Relaxed surfaces of PtTa5Zn2 (P-4m2)

Miller indices refer to the conventional cell with roughly a = 5.1 Å, c = 5.1 Å. A slab's termination, or an adsorbate's site, needn't be the most stable one. Unless it was free, the lattice is the bulk crystal's, which may come from another functional.

A (100) slab (3 Pt, 15 Ta and 6 Zn atoms), relaxed in r2SCAN with the first 8 atoms held:
24
Lattice="5.089 0 0 0 5.1111 0 0 0 28.8804" pbc="T T F"
Pt 0 0 12.539
Ta 0 2.556 12.539
Zn 2.544 3.811 12.539
Ta 2.544 1.284 13.826
Zn 0 1.301 15.083
Ta 1.287 3.827 15.083
Ta 3.802 3.827 15.083
Ta 2.544 1.284 16.341
Zn 2.544 3.86 7.46
Ta 0 2.565 7.612
Pt 0 0.007 7.825
Ta 2.544 1.319 8.606
Ta 1.288 3.808 9.999
Ta 3.801 3.808 9.999
Zn 0 1.319 10.09
Ta 2.544 1.28 11.241
Pt 0 0.011 17.636
Ta 0 2.561 17.646
Zn 2.544 3.813 17.592
Ta 2.544 1.263 18.932
Ta 1.309 3.829 20.101
Ta 3.78 3.829 20.101
Zn 0 1.289 20.284
Ta 2.544 1.335 21.363

A (001) slab (6 Pt, 30 Ta and 12 Zn atoms), relaxed in r2SCAN:
48
Lattice="7.1969 0 0 0 7.1969 0 0 0 30.2334" pbc="T T F"
Pt 0 0 7.698
Zn 5.362 1.835 8.626
Zn 1.835 5.362 8.626
Ta 2.647 0.863 8.859
Ta 0.863 2.647 8.859
Ta 6.334 4.55 8.859
Ta 4.55 6.334 8.859
Ta 3.598 3.598 9.754
Ta 0 0 10.086
Ta 4.474 0.898 11.262
Zn 1.832 1.832 11.307
Ta 6.299 2.723 11.262
Ta 0.898 4.474 11.262
Zn 5.365 5.365 11.307
Ta 2.723 6.299 11.262
Pt 3.598 3.598 12.493
Pt 0 0 12.64
Ta 2.709 0.886 13.845
Ta 0.886 2.709 13.845
Ta 6.311 4.488 13.845
Ta 4.488 6.311 13.845
Zn 5.402 1.795 13.859
Zn 1.795 5.402 13.859
Ta 3.598 3.598 15.045
Ta 0 0 15.189
Ta 4.484 0.89 16.388
Zn 1.803 1.803 16.374
Ta 6.307 2.713 16.388
Ta 0.89 4.484 16.388
Zn 5.394 5.394 16.374
Ta 2.713 6.307 16.388
Pt 3.598 3.598 17.593
Pt 0 0 17.74
Zn 5.431 1.766 18.926
Zn 1.766 5.431 18.926
Ta 2.7 0.876 18.971
Ta 0.876 2.7 18.971
Ta 6.321 4.497 18.971
Ta 4.497 6.321 18.971
Ta 3.598 3.598 20.147
Ta 0 0 20.48
Ta 4.462 0.951 21.374
Ta 6.246 2.735 21.374
Ta 0.951 4.462 21.374
Ta 2.735 6.246 21.374
Zn 1.764 1.764 21.607
Zn 5.433 5.433 21.607
Pt 3.598 3.598 22.535

A (110) slab (3 Pt, 15 Ta and 6 Zn atoms), relaxed in r2SCAN:
24
Lattice="5.1111 0 0 0 7.1969 0 0 0 25.6954" pbc="T T F"
Zn 3.933 5.31 7.641
Ta 4.102 1.163 8.461
Ta 1.434 6.008 8.473
Ta 2.513 3.553 9.31
Pt 5.087 3.609 9.458
Ta 1.33 0.863 10.036
Ta 3.828 6.383 10.06
Zn 3.844 1.797 11.108
Zn 1.308 5.425 11.114
Ta 1.299 2.705 11.947
Ta 3.824 4.531 11.949
Pt 0 0.008 12.848
Ta 2.556 0.041 12.848
Ta 3.813 2.705 13.749
Ta 1.287 4.531 13.746
Zn 1.267 1.797 14.587
Zn 3.803 5.425 14.582
Ta 1.283 6.383 15.636
Ta 3.781 0.863 15.659
Pt 0.024 3.609 16.237
Ta 2.598 3.553 16.386
Ta 1.009 1.163 17.234
Ta 3.677 6.008 17.223
Zn 1.178 5.31 18.054

A (211) slab (5 Pt, 25 Ta and 10 Zn atoms), relaxed in r2SCAN with the first 12 atoms held:
40
Lattice="7.2126 0 0 -0.0313 8.8271 0 0 0 24.2558" pbc="T T F"
Ta 3.62 0.006 10.56
Ta 5.402 4.407 10.569
Pt 0 2.934 11.608
Ta 1.773 7.343 11.611
Zn 4.496 2.21 12.119
Ta 2.705 4.409 12.142
Zn 4.512 6.598 12.137
Ta 6.296 8.806 12.119
Ta 1.811 1.461 12.648
Ta -0.002 5.886 12.639
Ta 5.395 4.396 13.69
Pt 3.591 8.814 13.687
Ta 1.987 4.597 7.699
Pt 6.978 0.14 7.851
Ta 2.616 1.297 8.024
Zn 4.591 3.536 8.001
Ta 6.533 5.597 7.965
Zn 4.433 7.994 8.036
Ta 0.178 2.981 8.532
Ta 1.593 7.362 8.535
Ta 5.433 1.463 9.592
Pt 3.519 5.883 9.616
Ta 2.723 2.902 9.982
Ta 6.278 7.25 10.051
Zn 0.931 0.73 10.168
Zn 0.887 5.129 10.15
Zn 0.935 3.625 14.11
Zn 0.903 8.086 14.122
Ta 2.689 5.879 14.254
Ta 6.348 1.446 14.352
Ta 5.403 7.32 14.707
Ta 3.62 2.869 14.76
Pt 0.157 5.789 15.641
Ta 1.593 1.434 15.779
Ta 6.458 3.257 16.206
Ta 2.695 7.547 16.196
Zn 4.507 0.785 16.323
Zn 4.539 5.296 16.294
Ta 2.087 4.219 16.569
Ta 7.042 8.356 16.553

A (111) slab (4 Pt, 20 Ta and 8 Zn atoms), relaxed in r2SCAN with the first 12 atoms held:
32
Lattice="7.1969 0 0 3.5985 6.2508 0 0 0 25.9253" pbc="T T F"
Ta 0.89 0.545 11.103
Pt 3.598 2.108 11.115
Ta 8.086 3.67 11.127
Zn 5.398 0.008 11.837
Ta 6.307 2.646 12.581
Ta 3.598 4.197 12.586
Ta 6.307 5.749 12.591
Zn 1.799 2.135 13.335
Ta 8.086 4.725 14.045
Pt 7.197 0.036 14.057
Ta 4.488 1.598 14.069
Zn 5.398 4.188 14.78
Zn 5.412 0.01 7.604
Ta 4.337 2.721 8.319
Ta 4.762 5.765 8.318
Pt 6.986 3.943 8.424
Zn 1.747 2.128 8.889
Ta 2.781 4.725 9.625
Ta 7.181 6.232 9.559
Ta 6.218 1.598 9.67
Zn 5.363 4.187 10.496
Ta 2.702 0.571 15.557
Ta 7.198 2.14 15.598
Ta 2.742 3.644 15.561
Zn 5.413 0.075 16.125
Pt 7.141 4.367 16.931
Ta 4.658 2.652 17.04
Ta 4.409 5.676 17.018
Zn 1.796 2.064 17.732
Ta 9.484 4.689 18.247
Ta 3.766 0.367 18.327
Ta 6.447 1.174 18.373

A (201) slab (5 Pt, 25 Ta and 10 Zn atoms), relaxed in r2SCAN with the first 16 atoms held:
40
Lattice="5.089 0 0 0 11.4189 0 0 0 25.7299" pbc="T T F"
Pt 0 9.151 10.867
Zn 0 4.606 11.446
Ta 0 0.02 12.006
Zn 2.544 1.143 12.565
Ta 2.544 4.031 12.565
Ta 1.287 6.867 12.572
Ta 3.802 6.867 12.572
Ta 2.544 9.727 12.591
Pt 0 2.308 13.145
Zn 0 9.181 13.724
Ta 0 4.595 14.284
Zn 2.544 5.719 14.843
Ta 2.544 8.606 14.843
Ta 1.287 0.024 14.85
Ta 3.802 0.024 14.85
Ta 2.544 2.884 14.869
Ta 0 2.147 7.663
Ta 2.544 0.641 8.027
Zn 2.544 3.424 7.968
Ta 2.544 6.594 8.015
Ta 1.332 9.164 8.199
Ta 3.757 9.164 8.199
Pt 0 4.375 8.795
Zn 0 11.396 9.193
Ta 0 6.847 9.555
Ta 2.544 5.167 10.184
Ta 1.284 2.239 10.283
Ta 3.805 2.239 10.283
Ta 2.544 10.868 10.286
Zn 2.544 7.963 10.376
Pt 0 6.942 15.312
Zn 0 2.412 15.953
Ta 0 9.208 16.595
Ta 1.319 4.603 16.996
Ta 3.77 4.603 16.996
Ta 2.544 1.567 17.088
Ta 2.544 7.33 17.146
Zn 2.544 10.185 17.191
Pt 0 0.257 17.311
Zn 0 6.814 18.082

A (221) slab (7 Pt, 35 Ta and 14 Zn atoms), relaxed in r2SCAN with the first 21 atoms held:
56
Lattice="7.1969 0 0 3.5985 10.8371 0 0 0 26.7609" pbc="T T F"
Ta 3.598 6.037 11.261
Zn 5.398 1.802 11.678
Ta 6.307 4.542 11.678
Ta 8.086 9.954 11.697
Pt 3.598 8.447 12.11
Ta 2.709 1.515 12.541
Zn 1.799 4.256 12.542
Ta 8.086 6.941 12.522
Ta 7.197 0.021 12.958
Ta 4.488 3.938 13.394
Zn 5.398 6.623 13.375
Ta 6.307 9.363 13.375
Pt 7.197 2.431 13.807
Ta 4.488 0.925 14.22
Ta 2.709 6.336 14.239
Zn 8.996 9.077 14.239
Ta 7.197 4.842 14.655
Zn 1.799 0.607 15.072
Ta 2.709 3.347 15.072
Ta 4.488 8.759 15.091
Pt 7.197 7.253 15.504
Zn 5.473 0.711 7.632
Ta 9.502 8.736 7.653
Ta 7.394 6.954 8.076
Ta 2.855 6.07 8.319
Ta 1.17 0.302 8.389
Zn 1.865 3.033 8.396
Pt 7.171 9.492 8.927
Ta 4.427 8.257 9.103
Ta 6.136 2.888 9.189
Zn 5.396 5.491 9.19
Ta 3.604 1.151 9.613
Ta 9.97 10.559 9.93
Ta 8.187 5.12 9.98
Zn 9.019 7.829 10.135
Pt 3.662 3.587 10.493
Ta 0.867 2.074 10.724
Ta 6.298 7.523 10.834
Zn 5.395 10.253 10.912
Zn 5.445 3.07 15.853
Ta 4.537 5.731 15.907
Ta 6.382 0.342 15.993
Ta 7.169 9.663 16.448
Zn 8.932 5.418 16.621
Ta 9.817 8.133 16.733
Ta 8.088 2.728 16.939
Pt 3.623 1.34 17.001
Ta 4.731 10.6 17.598
Zn 5.339 7.881 17.673
Ta 6.336 4.977 17.755
Ta 3.622 3.786 17.954
Ta 5.989 2.049 18.291
Ta 7.91 7.336 18.327
Zn 9.033 10.12 18.385
Pt 3.434 6.266 18.495
Ta 8.447 4.562 19.117

A (210) slab (10 Pt, 50 Ta and 20 Zn atoms), relaxed in r2SCAN with the first 30 atoms held:
80
Lattice="10.2222 0 0 0 11.3793 0 0 0 26.2793" pbc="T T F"
Zn 3.811 6.828 11.439
Zn 8.922 6.828 11.439
Ta 3.827 0.013 12.002
Ta 8.938 0.013 12.002
Ta 1.284 1.701 12.564
Ta 6.395 1.701 12.564
Pt 0 4.552 12.577
Ta 2.556 4.552 12.577
Pt 5.111 4.552 12.577
Ta 7.667 4.552 12.577
Ta 1.284 7.403 12.59
Ta 6.395 7.403 12.59
Zn 1.301 10.241 12.577
Zn 6.412 10.241 12.577
Ta 3.827 9.091 13.152
Ta 8.938 9.091 13.152
Zn 3.811 2.276 13.715
Zn 8.922 2.276 13.715
Ta 3.827 6.84 14.278
Ta 8.938 6.84 14.278
Ta 1.284 8.528 14.84
Ta 6.395 8.528 14.84
Pt 0 0 14.853
Ta 2.556 0 14.853
Pt 5.111 0 14.853
Ta 7.667 0 14.853
Ta 1.284 2.851 14.866
Ta 6.395 2.851 14.866
Zn 1.301 5.69 14.853
Zn 6.412 5.69 14.853
Ta 3.813 9.304 7.632
Zn 1.358 7.859 7.936
Zn 6.329 8 7.995
Ta 6.259 10.787 8.015
Ta 1.243 4.875 8.085
Ta 6.193 4.864 8.051
Ta 1.425 10.63 8.103
Ta 2.649 2.265 8.2
Ta 7.775 2.293 8.231
Pt 0.079 2.329 8.368
Pt 5.196 2.32 8.368
Ta 3.842 6.951 8.694
Ta 8.897 7.121 8.701
Zn 8.983 11.336 9.122
Zn 3.875 0.035 9.216
Ta 3.762 4.6 9.614
Ta 8.865 4.652 9.578
Ta 6.421 0.551 10.249
Ta 1.232 6.263 10.195
Ta 6.445 6.26 10.173
Ta 7.652 9.153 10.242
Ta 1.317 0.543 10.26
Ta 2.535 9.13 10.27
Zn 1.292 3.456 10.419
Zn 6.405 3.463 10.423
Pt 5.105 9.092 10.375
Pt 10.206 9.065 10.363
Ta 3.795 2.282 10.911
Ta 8.923 2.312 10.898
Ta 3.779 4.502 15.442
Ta 8.929 4.513 15.426
Zn 8.955 9.121 15.841
Zn 3.88 9.078 16.007
Ta 3.85 2.196 16.517
Ta 8.953 2.233 16.499
Pt 5.06 6.718 16.832
Pt 10.211 6.841 16.922
Ta 2.532 6.885 17.021
Ta 7.582 6.942 17.038
Ta 1.277 4.148 17.09
Ta 6.371 4.1 17.087
Zn 1.261 1.238 17.235
Zn 6.382 1.159 17.193
Ta 6.635 9.705 17.224
Ta 1.246 9.8 17.158
Ta 3.675 11.24 17.498
Ta 8.953 11.194 17.579
Zn 3.814 4.64 18.091
Zn 8.91 4.675 18.068
Ta 9.123 8.713 18.463

A (112) slab (5 Pt, 25 Ta and 10 Zn atoms), relaxed in r2SCAN:
40
Lattice="7.1969 0 0 0 8.8272 0 0 0 24.2984" pbc="T T F"
Ta 2.877 3.272 7.646
Ta 0.73 7.459 7.751
Ta 0.276 4.288 7.942
Zn 5.309 6.6 7.946
Zn 5.517 2.282 7.99
Pt 3.298 8.549 8.091
Ta 1.034 1.598 8.534
Ta 2.533 5.933 8.71
Ta 6.312 0.098 9.49
Ta 4.476 4.503 9.564
Ta 3.622 1.499 9.89
Pt 7.099 5.831 10.124
Zn 1.863 3.683 10.174
Zn 1.723 8.111 10.203
Ta 6.354 3.008 10.573
Ta 4.515 7.367 10.592
Ta 0.882 1.524 11.601
Ta 2.764 5.912 11.696
Zn 5.386 0.803 12.075
Pt 3.672 2.985 12.149
Ta 7.121 7.399 12.149
Zn 5.386 5.167 12.223
Ta 2.764 0.058 12.603
Ta 0.882 4.446 12.697
Ta 6.354 2.962 13.725
Ta 4.515 7.43 13.707
Zn 1.863 2.287 14.124
Zn 1.723 6.686 14.096
Pt 7.099 0.139 14.175
Ta 3.622 4.471 14.408
Ta 4.476 1.467 14.735
Ta 6.312 5.872 14.808
Ta 2.533 0.037 15.589
Ta 1.034 4.372 15.765
Pt 3.298 6.249 16.207
Zn 5.517 3.688 16.308
Ta 0.276 1.682 16.356
Zn 5.309 8.197 16.352
Ta 0.73 7.338 16.548
Ta 2.877 2.699 16.652
